Relaxed structures from a DFT study of an adlayer of NH3 on Si/Ti-terminated C54-TiSi2(131) (axes a < b < c)

They can include metastable forms and reference structures, such as a clean host or a free molecule. Learned potentials proposed many of the starting structures, and made any amorphous part.

A slab (H3NSi48Ti24), relaxed in rev-vdW-DF2 with the first 36 atoms held:
76
Lattice="11.2998 0 0 -0.3276 9.7828 0 0 0 25" pbc="T T F"
Ti 2.534 0.134 6.02
Si -0.004 1.211 6
Si 8.731 2.317 6.04
Ti 6.192 3.394 6.02
Si 3.653 4.472 6
Si 1.088 5.578 6.04
Ti 9.849 6.655 6.02
Si 7.311 7.733 6
Si 4.746 8.839 6.04
Si 6.667 0.95 6.575
Si 4.103 2.057 6.615
Ti 1.564 3.134 6.596
Si 10.325 4.211 6.575
Si 7.76 5.317 6.615
Ti 5.221 6.395 6.596
Si 2.682 7.472 6.575
Si 0.117 8.578 6.615
Ti 8.879 9.656 6.596
Si 4.083 0.167 8.302
Si 1.518 1.274 8.342
Ti 10.279 2.351 8.322
Si 7.74 3.428 8.302
Si 5.175 4.535 8.342
Ti 2.636 5.612 8.322
Si 0.098 6.689 8.302
Si 8.832 7.796 8.342
Ti 6.294 8.873 8.322
Si 8.189 1.013 8.918
Ti 5.651 2.09 8.898
Si 3.112 3.168 8.878
Si 0.547 4.274 8.918
Ti 9.308 5.351 8.898
Si 6.769 6.428 8.878
Si 4.204 7.535 8.918
Ti 1.666 8.612 8.898
Si 10.427 9.69 8.878
Si 0.515 2.391 10.625
Si 4.172 5.654 10.623
Si 7.83 8.912 10.622
Si 5.603 0.263 10.684
Ti 3.045 1.332 10.686
Si 9.261 3.518 10.681
Ti 6.706 4.592 10.675
Si 1.619 6.782 10.682
Ti 10.358 7.851 10.685
Ti 9.736 1.037 11.196
Si 7.23 2.151 11.195
Ti 2.087 4.304 11.2
Si 10.888 5.407 11.177
Ti 5.746 7.569 11.213
Si 3.246 8.672 11.178
Si 0.951 0.001 11.277
Si 4.614 3.265 11.292
Si 8.263 6.522 11.285
Ti 7.136 0.277 12.889
Si 4.686 1.292 12.917
Ti 10.789 3.543 12.89
Si 8.342 4.532 12.896
Si 5.628 5.726 12.947
Ti 3.149 6.814 12.894
Si 0.698 7.807 12.911
Si 1.973 2.472 12.97
Si 9.282 8.994 12.967
Ti 2.556 0.005 13.436
Ti 9.87 6.521 13.434
Si -0.035 1.047 13.485
Si 8.778 2.072 13.506
Ti 6.21 3.274 13.523
Si 3.583 4.325 13.475
Si 1.102 5.373 13.516
Si 7.283 7.566 13.503
Si 4.759 8.642 13.524
N 6.288 3.556 15.73
H 6.373 4.555 15.943
H 7.088 3.069 16.145
H 5.432 3.214 16.178

A slab (H3NSi48Ti24), relaxed in rev-vdW-DF2 with the first 36 atoms held:
76
Lattice="11.2998 0 0 -0.3276 9.7828 0 0 0 25" pbc="T T F"
Ti 2.534 0.134 6.02
Si -0.004 1.211 6
Si 8.731 2.317 6.04
Ti 6.192 3.394 6.02
Si 3.653 4.472 6
Si 1.088 5.578 6.04
Ti 9.849 6.655 6.02
Si 7.311 7.733 6
Si 4.746 8.839 6.04
Si 6.667 0.95 6.575
Si 4.103 2.057 6.615
Ti 1.564 3.134 6.596
Si 10.325 4.211 6.575
Si 7.76 5.317 6.615
Ti 5.221 6.395 6.596
Si 2.682 7.472 6.575
Si 0.117 8.578 6.615
Ti 8.879 9.656 6.596
Si 4.083 0.167 8.302
Si 1.518 1.274 8.342
Ti 10.279 2.351 8.322
Si 7.74 3.428 8.302
Si 5.175 4.535 8.342
Ti 2.636 5.612 8.322
Si 0.098 6.689 8.302
Si 8.832 7.796 8.342
Ti 6.294 8.873 8.322
Si 8.189 1.013 8.918
Ti 5.651 2.09 8.898
Si 3.112 3.168 8.878
Si 0.547 4.274 8.918
Ti 9.308 5.351 8.898
Si 6.769 6.428 8.878
Si 4.204 7.535 8.918
Ti 1.666 8.612 8.898
Si 10.427 9.69 8.878
Si 0.515 2.391 10.626
Si 4.172 5.654 10.623
Si 7.83 8.912 10.622
Si 5.603 0.263 10.684
Ti 3.045 1.332 10.686
Si 9.261 3.518 10.681
Ti 6.706 4.592 10.675
Si 1.619 6.782 10.681
Ti 10.358 7.851 10.686
Ti 9.736 1.037 11.197
Si 7.23 2.151 11.195
Ti 2.087 4.304 11.2
Si 10.888 5.407 11.177
Ti 5.746 7.569 11.213
Si 3.246 8.672 11.178
Si 0.951 0.001 11.277
Si 4.614 3.265 11.292
Si 8.263 6.522 11.284
Ti 7.136 0.276 12.889
Si 4.686 1.292 12.916
Ti 10.788 3.543 12.89
Si 8.343 4.533 12.897
Si 5.627 5.726 12.947
Ti 3.148 6.814 12.894
Si 0.698 7.807 12.911
Si 1.973 2.473 12.971
Si 9.282 8.994 12.967
Ti 2.556 0.005 13.437
Ti 9.869 6.521 13.434
Si -0.035 1.047 13.485
Si 8.777 2.071 13.507
Ti 6.21 3.274 13.522
Si 3.582 4.324 13.475
Si 1.101 5.373 13.517
Si 7.283 7.565 13.502
Si 4.759 8.642 13.524
N 6.277 3.543 15.732
H 6.319 4.542 15.954
H 7.096 3.084 16.143
H 5.436 3.159 16.173

A slab (H12N4Si48Ti24), relaxed in rev-vdW-DF2 with the first 36 atoms held:
88
Lattice="11.2998 0 0 -0.3276 9.7828 0 0 0 25" pbc="T T F"
Ti 2.534 0.134 6.02
Si -0.004 1.211 6
Si 8.731 2.317 6.04
Ti 6.192 3.394 6.02
Si 3.653 4.472 6
Si 1.088 5.578 6.04
Ti 9.849 6.655 6.02
Si 7.311 7.733 6
Si 4.746 8.839 6.04
Si 6.667 0.95 6.575
Si 4.103 2.057 6.615
Ti 1.564 3.134 6.596
Si 10.325 4.211 6.575
Si 7.76 5.317 6.615
Ti 5.221 6.395 6.596
Si 2.682 7.472 6.575
Si 0.117 8.578 6.615
Ti 8.879 9.656 6.596
Si 4.083 0.167 8.302
Si 1.518 1.274 8.342
Ti 10.279 2.351 8.322
Si 7.74 3.428 8.302
Si 5.175 4.535 8.342
Ti 2.636 5.612 8.322
Si 0.098 6.689 8.302
Si 8.832 7.796 8.342
Ti 6.294 8.873 8.322
Si 8.189 1.013 8.918
Ti 5.651 2.09 8.898
Si 3.112 3.168 8.878
Si 0.547 4.274 8.918
Ti 9.308 5.351 8.898
Si 6.769 6.428 8.878
Si 4.204 7.535 8.918
Ti 1.666 8.612 8.898
Si 10.427 9.69 8.878
Si 0.511 2.386 10.601
Si 4.162 5.668 10.64
Si 7.835 8.914 10.619
Si 5.602 0.253 10.672
Ti 3.049 1.321 10.662
Si 9.25 3.519 10.678
Ti 6.706 4.599 10.672
Si 1.62 6.779 10.702
Ti 10.368 7.854 10.684
Ti 9.73 1.045 11.21
Si 7.216 2.16 11.182
Ti 2.091 4.299 11.19
Si 10.883 5.407 11.18
Ti 5.754 7.568 11.195
Si 3.235 8.652 11.195
Si 0.951 0.007 11.285
Si 4.606 3.272 11.267
Si 8.274 6.526 11.288
Ti 7.144 0.296 12.875
Si 4.684 1.325 12.89
Si 1.907 2.453 12.891
Ti 10.77 3.521 12.871
Si 8.342 4.548 12.896
Si 5.638 5.723 12.918
Si 0.696 7.827 12.913
Si 9.263 8.98 12.947
Ti 3.148 6.815 13.044
Si 3.587 4.207 13.44
Si 4.775 8.715 13.424
Ti 2.55 0.043 13.49
Si 11.221 1.033 13.511
Si 8.75 2.098 13.513
Ti 6.196 3.288 13.5
Si 1.064 5.332 13.462
Ti 9.867 6.531 13.498
Si 7.223 7.587 13.506
N 3.221 6.757 15.398
H 2.866 1.671 15.556
N 2.793 0.648 15.654
N 6.456 3.679 15.694
H 3.08 5.797 15.738
N 9.93 6.965 15.698
H 4.123 7.118 15.729
H 6.632 4.686 15.776
H 2.476 7.349 15.78
H 10.381 7.883 15.777
H 7.273 3.168 16.045
H 3.66 0.306 16.079
H 8.98 7.048 16.072
H 10.459 6.277 16.241
H 2.002 0.449 16.272
H 5.637 3.442 16.261

A slab (H12N4Si48Ti24), relaxed in rev-vdW-DF2 with the first 36 atoms held:
88
Lattice="11.2998 0 0 -0.3276 9.7828 0 0 0 25" pbc="T T F"
Ti 2.534 0.134 6.02
Si -0.004 1.211 6
Si 8.731 2.317 6.04
Ti 6.192 3.394 6.02
Si 3.653 4.472 6
Si 1.088 5.578 6.04
Ti 9.849 6.655 6.02
Si 7.311 7.733 6
Si 4.746 8.839 6.04
Si 6.667 0.95 6.575
Si 4.103 2.057 6.615
Ti 1.564 3.134 6.596
Si 10.325 4.211 6.575
Si 7.76 5.317 6.615
Ti 5.221 6.395 6.596
Si 2.682 7.472 6.575
Si 0.117 8.578 6.615
Ti 8.879 9.656 6.596
Si 4.083 0.167 8.302
Si 1.518 1.274 8.342
Ti 10.279 2.351 8.322
Si 7.74 3.428 8.302
Si 5.175 4.535 8.342
Ti 2.636 5.612 8.322
Si 0.098 6.689 8.302
Si 8.832 7.796 8.342
Ti 6.294 8.873 8.322
Si 8.189 1.013 8.918
Ti 5.651 2.09 8.898
Si 3.112 3.168 8.878
Si 0.547 4.274 8.918
Ti 9.308 5.351 8.898
Si 6.769 6.428 8.878
Si 4.204 7.535 8.918
Ti 1.666 8.612 8.898
Si 10.427 9.69 8.878
Si 0.52 2.392 10.619
Si 4.168 5.647 10.601
Si 7.82 8.929 10.64
Si 5.605 0.257 10.702
Ti 3.054 1.332 10.684
Si 9.26 3.513 10.672
Ti 6.706 4.582 10.662
Si 1.608 6.78 10.678
Ti 10.364 7.86 10.672
Ti 9.739 1.046 11.195
Si 7.22 2.13 11.194
Ti 2.088 4.306 11.21
Si 10.874 5.421 11.182
Ti 5.748 7.56 11.19
Si 3.241 8.668 11.18
Si 0.959 0.005 11.288
Si 4.608 3.268 11.285
Si 8.264 6.533 11.266
Si 4.682 1.305 12.913
Si 1.948 2.458 12.947
Ti 10.802 3.557 12.875
Si 8.342 4.586 12.89
Si 5.563 5.713 12.891
Ti 3.128 6.783 12.871
Si 0.7 7.81 12.896
Si 9.297 8.984 12.917
Ti 7.133 0.293 13.044
Si 8.759 2.195 13.423
Si 7.244 7.467 13.44
Ti 2.552 0.009 13.498
Si 11.208 1.066 13.507
Ti 6.208 3.304 13.49
Si 3.578 4.294 13.511
Si 1.108 5.359 13.513
Ti 9.854 6.55 13.5
Si 4.722 8.592 13.463
N 7.211 0.234 15.398
H 6.55 4.934 15.545
N 2.619 0.447 15.698
H 8.115 0.594 15.727
N 6.441 3.916 15.653
N 10.121 6.941 15.694
H 6.742 9.057 15.738
H 6.468 0.827 15.781
H 3.068 1.366 15.774
H 10.287 7.95 15.776
H 10.945 6.438 16.037
H 1.669 0.529 16.074
H 7.286 3.551 16.103
H 2.823 9.543 16.241
H 5.628 3.751 16.254
H 9.309 6.695 16.267

A slab (H12N4Si48Ti24), relaxed in rev-vdW-DF2 with the first 36 atoms held:
88
Lattice="11.2998 0 0 -0.3276 9.7828 0 0 0 25" pbc="T T F"
Ti 2.534 0.134 6.02
Si -0.004 1.211 6
Si 8.731 2.317 6.04
Ti 6.192 3.394 6.02
Si 3.653 4.472 6
Si 1.088 5.578 6.04
Ti 9.849 6.655 6.02
Si 7.311 7.733 6
Si 4.746 8.839 6.04
Si 6.667 0.95 6.575
Si 4.103 2.057 6.615
Ti 1.564 3.134 6.596
Si 10.325 4.211 6.575
Si 7.76 5.317 6.615
Ti 5.221 6.395 6.596
Si 2.682 7.472 6.575
Si 0.117 8.578 6.615
Ti 8.879 9.656 6.596
Si 4.083 0.167 8.302
Si 1.518 1.274 8.342
Ti 10.279 2.351 8.322
Si 7.74 3.428 8.302
Si 5.175 4.535 8.342
Ti 2.636 5.612 8.322
Si 0.098 6.689 8.302
Si 8.832 7.796 8.342
Ti 6.294 8.873 8.322
Si 8.189 1.013 8.918
Ti 5.651 2.09 8.898
Si 3.112 3.168 8.878
Si 0.547 4.274 8.918
Ti 9.308 5.351 8.898
Si 6.769 6.428 8.878
Si 4.204 7.535 8.918
Ti 1.666 8.612 8.898
Si 10.427 9.69 8.878
Si 0.52 2.392 10.619
Si 4.168 5.647 10.601
Si 7.82 8.929 10.64
Si 5.605 0.258 10.702
Ti 3.054 1.333 10.685
Si 9.26 3.513 10.672
Ti 6.707 4.582 10.662
Si 1.608 6.78 10.678
Ti 10.364 7.86 10.671
Ti 9.739 1.046 11.195
Si 7.22 2.13 11.195
Ti 2.088 4.306 11.211
Si 10.874 5.421 11.182
Ti 5.748 7.561 11.189
Si 3.241 8.669 11.179
Si 0.959 0.005 11.288
Si 4.609 3.268 11.286
Si 8.264 6.534 11.266
Si 4.684 1.305 12.913
Ti 10.803 3.558 12.875
Si 8.343 4.587 12.887
Si 5.564 5.715 12.889
Ti 3.128 6.783 12.87
Si 0.701 7.81 12.896
Si 9.297 8.983 12.916
Ti 7.134 0.294 13.045
Si 1.949 2.458 12.951
Si 8.76 2.196 13.423
Si 7.243 7.468 13.44
Ti 2.554 0.008 13.497
Si 11.208 1.066 13.508
Ti 6.209 3.306 13.491
Si 3.581 4.295 13.511
Si 1.107 5.361 13.514
Ti 9.854 6.55 13.499
Si 4.724 8.591 13.463
N 7.22 0.235 15.398
H 6.578 4.957 15.52
N 6.46 3.941 15.647
N 2.632 0.418 15.701
H 8.145 0.548 15.716
N 10.112 6.947 15.694
H 6.704 9.069 15.744
H 6.515 0.871 15.787
H 3.17 1.285 15.8
H 10.314 7.95 15.767
H 1.688 0.589 16.062
H 7.306 3.577 16.097
H 10.911 6.417 16.055
H 2.756 9.457 16.24
H 5.652 3.796 16.259
H 9.282 6.739 16.256

A slab (H12N4Si48Ti24), relaxed in rev-vdW-DF2 with the first 36 atoms held:
88
Lattice="11.2998 0 0 -0.3276 9.7828 0 0 0 25" pbc="T T F"
Ti 2.534 0.134 6.02
Si -0.004 1.211 6
Si 8.731 2.317 6.04
Ti 6.192 3.394 6.02
Si 3.653 4.472 6
Si 1.088 5.578 6.04
Ti 9.849 6.655 6.02
Si 7.311 7.733 6
Si 4.746 8.839 6.04
Si 6.667 0.95 6.575
Si 4.103 2.057 6.615
Ti 1.564 3.134 6.596
Si 10.325 4.211 6.575
Si 7.76 5.317 6.615
Ti 5.221 6.395 6.596
Si 2.682 7.472 6.575
Si 0.117 8.578 6.615
Ti 8.879 9.656 6.596
Si 4.083 0.167 8.302
Si 1.518 1.274 8.342
Ti 10.279 2.351 8.322
Si 7.74 3.428 8.302
Si 5.175 4.535 8.342
Ti 2.636 5.612 8.322
Si 0.098 6.689 8.302
Si 8.832 7.796 8.342
Ti 6.294 8.873 8.322
Si 8.189 1.013 8.918
Ti 5.651 2.09 8.898
Si 3.112 3.168 8.878
Si 0.547 4.274 8.918
Ti 9.308 5.351 8.898
Si 6.769 6.428 8.878
Si 4.204 7.535 8.918
Ti 1.666 8.612 8.898
Si 10.427 9.69 8.878
Si 0.513 2.388 10.611
Si 4.175 5.645 10.606
Si 7.828 8.907 10.624
Si 5.598 0.252 10.674
Ti 3.051 1.325 10.665
Si 9.256 3.514 10.683
Ti 6.705 4.588 10.673
Si 1.618 6.774 10.665
Ti 10.361 7.854 10.662
Ti 9.736 1.034 11.217
Si 7.226 2.142 11.184
Ti 2.088 4.307 11.209
Si 10.883 5.409 11.185
Ti 5.742 7.559 11.207
Si 3.227 8.682 11.228
Si 0.956 0.009 11.326
Si 4.607 3.261 11.285
Si 8.271 6.519 11.287
Si 0.684 7.786 12.817
Ti 7.125 0.266 12.887
Si 4.687 1.24 12.852
Si 1.929 2.436 12.897
Ti 10.789 3.536 12.888
Si 8.337 4.53 12.899
Ti 3.152 6.771 12.863
Si 5.61 5.715 12.95
Si 9.291 8.97 12.977
Si 11.217 1.043 13.543
Si 8.751 2.085 13.51
Ti 6.199 3.248 13.489
Si 3.595 4.271 13.491
Si 1.118 5.352 13.538
Ti 9.866 6.512 13.496
Si 7.249 7.55 13.482
Si 4.779 8.576 13.543
Ti 2.21 9.779 13.675
H 3.392 2.182 15.242
H 1.662 7.528 15.391
N 3.129 1.235 15.559
N 1.605 8.536 15.59
N 6.394 3.676 15.689
H 6.444 4.699 15.75
N 9.782 6.601 15.739
H 0.614 8.781 15.708
H 3.947 0.805 16.006
H 7.262 3.267 16.049
H 9.141 5.855 16.023
H 9.4 7.493 16.068
H 10.687 6.422 16.184
H 2.38 1.338 16.252
H 5.61 3.362 16.267
H 2.103 8.709 16.47

A slab (H18N6Si48Ti24), relaxed in rev-vdW-DF2 with the first 36 atoms held:
96
Lattice="11.2998 0 0 -0.3276 9.7828 0 0 0 25" pbc="T T F"
Ti 2.534 0.134 6.02
Si -0.004 1.211 6
Si 8.731 2.317 6.04
Ti 6.192 3.394 6.02
Si 3.653 4.472 6
Si 1.088 5.578 6.04
Ti 9.849 6.655 6.02
Si 7.311 7.733 6
Si 4.746 8.839 6.04
Si 6.667 0.95 6.575
Si 4.103 2.057 6.615
Ti 1.564 3.134 6.596
Si 10.325 4.211 6.575
Si 7.76 5.317 6.615
Ti 5.221 6.395 6.596
Si 2.682 7.472 6.575
Si 0.117 8.578 6.615
Ti 8.879 9.656 6.596
Si 4.083 0.167 8.302
Si 1.518 1.274 8.342
Ti 10.279 2.351 8.322
Si 7.74 3.428 8.302
Si 5.175 4.535 8.342
Ti 2.636 5.612 8.322
Si 0.098 6.689 8.302
Si 8.832 7.796 8.342
Ti 6.294 8.873 8.322
Si 8.189 1.013 8.918
Ti 5.651 2.09 8.898
Si 3.112 3.168 8.878
Si 0.547 4.274 8.918
Ti 9.308 5.351 8.898
Si 6.769 6.428 8.878
Si 4.204 7.535 8.918
Ti 1.666 8.612 8.898
Si 10.427 9.69 8.878
Si 0.507 2.404 10.623
Si 4.164 5.666 10.622
Si 7.822 8.926 10.622
Si 5.593 0.248 10.689
Ti 3.054 1.327 10.664
Si 9.251 3.509 10.689
Ti 6.712 4.588 10.664
Si 1.609 6.77 10.689
Ti 10.37 7.848 10.664
Ti 9.735 1.046 11.197
Si 7.201 2.132 11.18
Ti 2.093 4.307 11.196
Si 10.858 5.393 11.181
Ti 5.75 7.568 11.197
Si 3.215 8.654 11.18
Si 0.949 0.02 11.266
Si 4.606 3.28 11.265
Si 8.264 6.541 11.265
Si 4.667 1.371 12.905
Si 1.932 2.448 12.876
Si 8.324 4.632 12.905
Si 5.59 5.709 12.876
Si 0.682 7.892 12.904
Si 9.248 8.97 12.876
Ti 7.128 0.298 13.009
Ti 10.785 3.56 13.01
Ti 3.143 6.82 13.01
Si 8.689 2.206 13.365
Si 1.049 5.465 13.368
Si 4.704 8.728 13.366
Ti 2.542 0.064 13.491
Si 11.212 0.97 13.473
Ti 6.199 3.325 13.49
Si 3.569 4.23 13.47
Ti 9.857 6.585 13.491
Si 7.229 7.491 13.47
N 7.174 0.275 15.376
N 10.819 3.543 15.377
N 3.188 6.798 15.377
H 2.928 1.638 15.596
H 6.591 4.896 15.597
H 10.249 8.161 15.595
N 2.704 0.636 15.679
H 8.076 0.635 15.712
H 6.428 0.877 15.744
H 10.669 2.587 15.724
H 0.42 3.903 15.715
N 6.365 3.894 15.679
H 10.072 4.145 15.745
H 3.041 5.841 15.725
H 4.089 7.16 15.713
N 10.027 7.158 15.679
H 2.441 7.399 15.745
H 6.699 9.102 15.725
H 3.448 0.184 16.219
H 1.816 0.553 16.185
H 7.109 3.439 16.216
H 5.478 3.812 16.187
H 10.775 6.707 16.214
H 9.142 7.074 16.191

A slab (H18N6Si48Ti24), relaxed in rev-vdW-DF2 with the first 36 atoms held:
96
Lattice="11.2998 0 0 -0.3276 9.7828 0 0 0 25" pbc="T T F"
Ti 2.534 0.134 6.02
Si -0.004 1.211 6
Si 8.731 2.317 6.04
Ti 6.192 3.394 6.02
Si 3.653 4.472 6
Si 1.088 5.578 6.04
Ti 9.849 6.655 6.02
Si 7.311 7.733 6
Si 4.746 8.839 6.04
Si 6.667 0.95 6.575
Si 4.103 2.057 6.615
Ti 1.564 3.134 6.596
Si 10.325 4.211 6.575
Si 7.76 5.317 6.615
Ti 5.221 6.395 6.596
Si 2.682 7.472 6.575
Si 0.117 8.578 6.615
Ti 8.879 9.656 6.596
Si 4.083 0.167 8.302
Si 1.518 1.274 8.342
Ti 10.279 2.351 8.322
Si 7.74 3.428 8.302
Si 5.175 4.535 8.342
Ti 2.636 5.612 8.322
Si 0.098 6.689 8.302
Si 8.832 7.796 8.342
Ti 6.294 8.873 8.322
Si 8.189 1.013 8.918
Ti 5.651 2.09 8.898
Si 3.112 3.168 8.878
Si 0.547 4.274 8.918
Ti 9.308 5.351 8.898
Si 6.769 6.428 8.878
Si 4.204 7.535 8.918
Ti 1.666 8.612 8.898
Si 10.427 9.69 8.878
Si 0.513 2.384 10.595
Ti 6.712 4.578 10.642
Si 4.155 5.661 10.615
Si 7.822 8.925 10.648
Si 5.59 0.246 10.692
Ti 3.053 1.316 10.656
Si 9.246 3.505 10.668
Si 1.611 6.763 10.677
Ti 10.368 7.855 10.663
Ti 9.733 1.04 11.228
Si 7.202 2.127 11.185
Si 4.602 3.271 11.243
Ti 2.081 4.303 11.207
Si 10.867 5.413 11.175
Ti 5.742 7.563 11.206
Si 3.204 8.654 11.216
Si 0.952 0.017 11.328
Si 8.268 6.531 11.268
Si 5.633 5.68 12.84
Si 0.699 7.795 12.813
Si 4.659 1.343 12.883
Si 1.902 2.422 12.866
Ti 10.795 3.545 12.857
Si 8.33 4.602 12.885
Ti 7.144 0.31 13.027
Ti 3.157 6.774 13.016
Si 9.329 8.954 12.961
Si 8.728 2.232 13.414
Si 3.586 4.189 13.422
Si 4.696 8.737 13.379
Si 11.182 1.081 13.545
Ti 6.191 3.307 13.482
Si 1.071 5.346 13.525
Ti 9.87 6.528 13.496
Si 7.224 7.498 13.458
Ti 2.517 0.039 13.677
H 3.412 2.192 15.268
N 3.605 6.662 15.349
N 7.261 0.244 15.384
H 4.623 6.514 15.386
H 0.316 9.107 15.44
H 1.178 7.688 15.494
N 2.976 1.307 15.574
H 6.617 4.866 15.589
N 1.249 8.704 15.627
H 8.182 0.571 15.699
N 6.532 3.842 15.663
N 9.705 6.476 15.746
H 6.772 9.066 15.716
H 6.545 0.858 15.789
H 3.139 5.873 15.813
H 8.697 6.541 15.94
H 3.428 7.537 15.854
H 7.429 3.471 15.997
H 2.112 1.559 16.068
H 10.068 5.579 16.085
H 3.608 0.837 16.233
H 5.799 3.63 16.346
H 10.174 7.234 16.25
H 1.506 8.906 16.601

A slab (H21N7Si48Ti24), relaxed in rev-vdW-DF2 with the first 36 atoms held:
100
Lattice="11.2998 0 0 -0.3276 9.7828 0 0 0 25" pbc="T T F"
Ti 2.534 0.134 6.02
Si -0.004 1.211 6
Si 8.731 2.317 6.04
Ti 6.192 3.394 6.02
Si 3.653 4.472 6
Si 1.088 5.578 6.04
Ti 9.849 6.655 6.02
Si 7.311 7.733 6
Si 4.746 8.839 6.04
Si 6.667 0.95 6.575
Si 4.103 2.057 6.615
Ti 1.564 3.134 6.596
Si 10.325 4.211 6.575
Si 7.76 5.317 6.615
Ti 5.221 6.395 6.596
Si 2.682 7.472 6.575
Si 0.117 8.578 6.615
Ti 8.879 9.656 6.596
Si 4.083 0.167 8.302
Si 1.518 1.274 8.342
Ti 10.279 2.351 8.322
Si 7.74 3.428 8.302
Si 5.175 4.535 8.342
Ti 2.636 5.612 8.322
Si 0.098 6.689 8.302
Si 8.832 7.796 8.342
Ti 6.294 8.873 8.322
Si 8.189 1.013 8.918
Ti 5.651 2.09 8.898
Si 3.112 3.168 8.878
Si 0.547 4.274 8.918
Ti 9.308 5.351 8.898
Si 6.769 6.428 8.878
Si 4.204 7.535 8.918
Ti 1.666 8.612 8.898
Si 10.427 9.69 8.878
Si 0.505 2.404 10.618
Ti 6.719 4.576 10.646
Si 4.158 5.665 10.612
Ti 10.367 7.845 10.648
Si 7.817 8.918 10.628
Si 5.579 0.243 10.686
Ti 3.052 1.321 10.651
Si 9.252 3.503 10.69
Si 1.601 6.759 10.674
Ti 9.733 1.034 11.208
Si 7.197 2.122 11.174
Si 4.602 3.28 11.242
Ti 2.086 4.312 11.213
Si 10.858 5.392 11.192
Ti 5.737 7.566 11.22
Si 3.188 8.657 11.207
Si 0.946 0.026 11.293
Si 8.265 6.531 11.267
Si 5.635 5.667 12.835
Si 0.679 7.86 12.822
Si 4.652 1.362 12.865
Si 1.926 2.423 12.855
Si 8.321 4.627 12.913
Si 9.272 8.944 12.899
Ti 7.124 0.296 13.008
Ti 10.799 3.565 13.014
Ti 3.177 6.79 12.999
Si 8.687 2.216 13.354
Si 3.582 4.211 13.436
Si 1.068 5.482 13.448
Si 4.671 8.765 13.368
Si 11.184 0.977 13.482
Ti 6.194 3.304 13.478
Ti 9.863 6.563 13.493
Si 7.22 7.492 13.468
Ti 2.512 0.059 13.68
H 3.414 2.219 15.267
N 3.658 6.685 15.332
N 7.252 0.251 15.371
N 10.839 3.51 15.388
H 4.678 6.55 15.371
H 1.19 7.713 15.477
H 0.392 9.172 15.527
N 3.09 1.288 15.583
H 6.622 4.827 15.599
N 1.316 8.721 15.635
H 8.191 0.551 15.665
H 10.834 2.532 15.707
N 6.413 3.822 15.684
H 0.368 4.001 15.749
N 9.702 6.879 15.742
H 6.737 9.084 15.718
H 6.569 0.896 15.785
H 9.997 3.969 15.754
H 3.201 5.888 15.793
H 3.467 7.555 15.839
H 9.756 7.895 15.881
H 8.751 6.599 16.009
H 3.861 0.826 16.081
H 2.322 1.439 16.247
H 7.202 3.371 16.159
H 5.57 3.723 16.259
H 10.38 6.43 16.367
H 1.643 8.875 16.596

A slab (H21N7Si48Ti24), relaxed in rev-vdW-DF2 with the first 36 atoms held:
100
Lattice="11.2998 0 0 -0.3276 9.7828 0 0 0 25" pbc="T T F"
Ti 2.534 0.134 6.02
Si -0.004 1.211 6
Si 8.731 2.317 6.04
Ti 6.192 3.394 6.02
Si 3.653 4.472 6
Si 1.088 5.578 6.04
Ti 9.849 6.655 6.02
Si 7.311 7.733 6
Si 4.746 8.839 6.04
Si 6.667 0.95 6.575
Si 4.103 2.057 6.615
Ti 1.564 3.134 6.596
Si 10.325 4.211 6.575
Si 7.76 5.317 6.615
Ti 5.221 6.395 6.596
Si 2.682 7.472 6.575
Si 0.117 8.578 6.615
Ti 8.879 9.656 6.596
Si 4.083 0.167 8.302
Si 1.518 1.274 8.342
Ti 10.279 2.351 8.322
Si 7.74 3.428 8.302
Si 5.175 4.535 8.342
Ti 2.636 5.612 8.322
Si 0.098 6.689 8.302
Si 8.832 7.796 8.342
Ti 6.294 8.873 8.322
Si 8.189 1.013 8.918
Ti 5.651 2.09 8.898
Si 3.112 3.168 8.878
Si 0.547 4.274 8.918
Ti 9.308 5.351 8.898
Si 6.769 6.428 8.878
Si 4.204 7.535 8.918
Ti 1.666 8.612 8.898
Si 10.427 9.69 8.878
Si 0.512 2.396 10.634
Si 4.161 5.66 10.615
Si 7.827 8.941 10.622
Si 5.608 0.251 10.685
Ti 3.051 1.327 10.685
Si 9.231 3.507 10.69
Ti 6.708 4.591 10.655
Si 1.617 6.76 10.684
Ti 10.366 7.843 10.658
Si 7.196 2.143 11.201
Ti 2.087 4.3 11.232
Si 10.843 5.387 11.153
Si 8.26 6.545 11.245
Ti 5.752 7.569 11.168
Si 3.232 8.64 11.166
Si 0.662 9.735 11.169
Ti 9.731 1.06 11.283
Si 4.603 3.287 11.275
Si 4.693 1.375 12.89
Si 8.305 4.641 12.882
Si 5.596 5.733 12.87
Si 9.265 8.922 12.859
Ti 7.154 0.311 13.034
Si 2.012 2.459 12.96
Ti 10.79 3.575 12.969
Ti 3.143 6.828 13.006
Si 0.625 7.983 13.003
Si 0.989 5.559 13.277
Si 4.743 8.704 13.334
Ti 2.606 0.045 13.447
Si 0.068 1.004 13.357
Si 8.642 2.291 13.452
Ti 6.182 3.345 13.499
Si 3.62 4.261 13.485
Ti 9.837 6.584 13.492
Si 7.187 7.513 13.46
N 10.857 0.658 15.338
N 11.09 3.631 15.342
N 6.953 0.351 15.407
H 9.861 0.952 15.424
N 3.076 6.803 15.368
H 10.609 9.417 15.443
H 6.059 0.819 15.604
H 0.706 3.206 15.55
H -0.116 4.614 15.621
H 6.465 4.913 15.634
N 2.921 0.445 15.686
H 3.028 1.469 15.723
N 6.351 3.891 15.695
H 3.025 5.831 15.701
H 2.241 7.302 15.7
N 9.524 6.607 15.758
H 3.915 7.252 15.755
H 6.578 9.176 15.782
H 3.825 0.027 15.94
H 7.692 0.884 15.884
H 10.357 3.187 15.913
H 8.747 7.271 15.886
H 0.107 1.131 16.07
H 9.181 5.696 16.083
H 7.171 3.499 16.175
H 5.509 3.706 16.25
H 2.24 0.161 16.4
H 10.306 6.885 16.362
